Relaxed surfaces of GaAgS2 (Pmc21)

Miller indices refer to the conventional cell with roughly a = 3.9 Å, b = 6.9 Å, c = 6.5 Å. A slab's termination, or an adsorbate's site, needn't be the most stable one. Unless it was free, the lattice is the bulk crystal's, which may come from another functional.

A (130) slab (12 Ag, 12 Ga and 24 S atoms), relaxed in r2SCAN:
48
Lattice="6.5034 0 0 0 13.2389 0 0 0 26.442" pbc="T T F"
S 1.096 0.902 7.231
S 3.913 11.631 7.392
Ag 6.287 12.103 7.709
Ga 3.132 0.404 7.941
S 4.32 2.071 8.77
S 0.596 4.133 8.917
Ga 0.157 1.984 9.05
S 3.934 8.445 9.22
Ga 3.407 10.645 9.427
S 1.088 10.814 9.467
Ag 6.303 8.659 9.705
Ag 2.859 3.994 9.77
Ag 3.293 1.106 10.955
S 0.754 0.915 11.059
S 4.315 11.946 11.081
Ag 0.276 4.944 11.212
Ga 0.12 11.942 11.198
S 4.182 5.375 11.327
Ga 3.445 7.563 11.281
S 1.156 7.523 11.449
S 4.436 8.756 12.942
Ag 0.046 2.208 13.138
Ga 0.225 8.74 13.119
S 4.015 2.234 13.229
S 0.764 11.005 13.213
Ga 3.477 4.499 13.323
Ag 3.298 11.031 13.304
S 1.184 4.483 13.5
S 4.408 5.716 14.993
S 0.93 7.864 15.115
Ga 3.372 1.297 15.244
Ga 0.193 5.676 15.161
Ag 3.528 8.295 15.23
S 1.063 1.293 15.361
S 4.005 12.324 15.383
Ag 0.042 12.133 15.487
Ag 3.051 4.58 16.737
Ag 6.111 9.245 16.672
S 4.34 2.425 16.975
Ga 0.156 2.594 17.015
S 0.682 4.794 17.222
Ga 3.409 11.255 17.392
S 3.848 9.106 17.525
S 1.068 11.168 17.672
Ga 6.384 12.835 18.501
Ag 3.036 1.136 18.733
S 0.661 1.608 19.05
S 4.347 12.336 19.211

A (120) slab (10 Ag, 10 Ga and 20 S atoms), relaxed in r2SCAN:
40
Lattice="6.5034 0 0 0 10.2958 0 0 0 26.2289" pbc="T T F"
S 1.075 7.27 7.072
S 3.927 4.899 7.739
Ga 3.124 6.974 7.854
Ag 6.328 5.34 8.021
S 0.606 0.504 8.057
S 4.314 8.779 8.322
Ga 0.151 8.72 8.614
Ag 2.861 0.578 8.954
Ga 3.385 4.369 9.919
S 1.078 4.388 9.983
Ag 0.266 1.774 10.12
S 4.164 2.235 10.252
Ag 3.288 8.232 10.638
S 0.754 8.065 10.79
S 4.316 5.937 11.299
Ga 0.125 5.919 11.371
Ga 3.463 1.671 12.361
S 1.174 1.757 12.462
Ag 0.047 9.737 12.581
S 4.011 9.749 12.675
S 0.759 5.461 13.554
Ag 3.298 5.473 13.647
S 4.426 3.156 13.766
Ga 0.211 3.243 13.867
S 1.065 9.273 14.93
Ga 3.377 9.29 14.858
S 4.005 7.145 15.439
Ag 0.036 6.978 15.591
S 0.913 2.678 15.977
Ag 3.517 3.14 16.109
S 4.33 0.525 16.246
Ga 0.133 0.545 16.31
Ag 6.112 4.335 17.275
Ga 3.403 6.489 17.615
S 1.062 6.431 17.907
S 3.858 4.41 18.172
Ag 3.076 9.87 18.208
Ga 6.376 8.236 18.374
S 0.675 0.014 18.49
S 4.327 7.94 19.157
